Relaxed crystal structures

TcIr4 (I4/m), relaxed in revTPSS:
{"group": "I4/m", "cell": {"a": 6.048, "c": 3.82}, "sites": [["Tc", "2a", 0, 0, 0], ["Ir", "8h", 0.2029, 0.3969, 0]]}
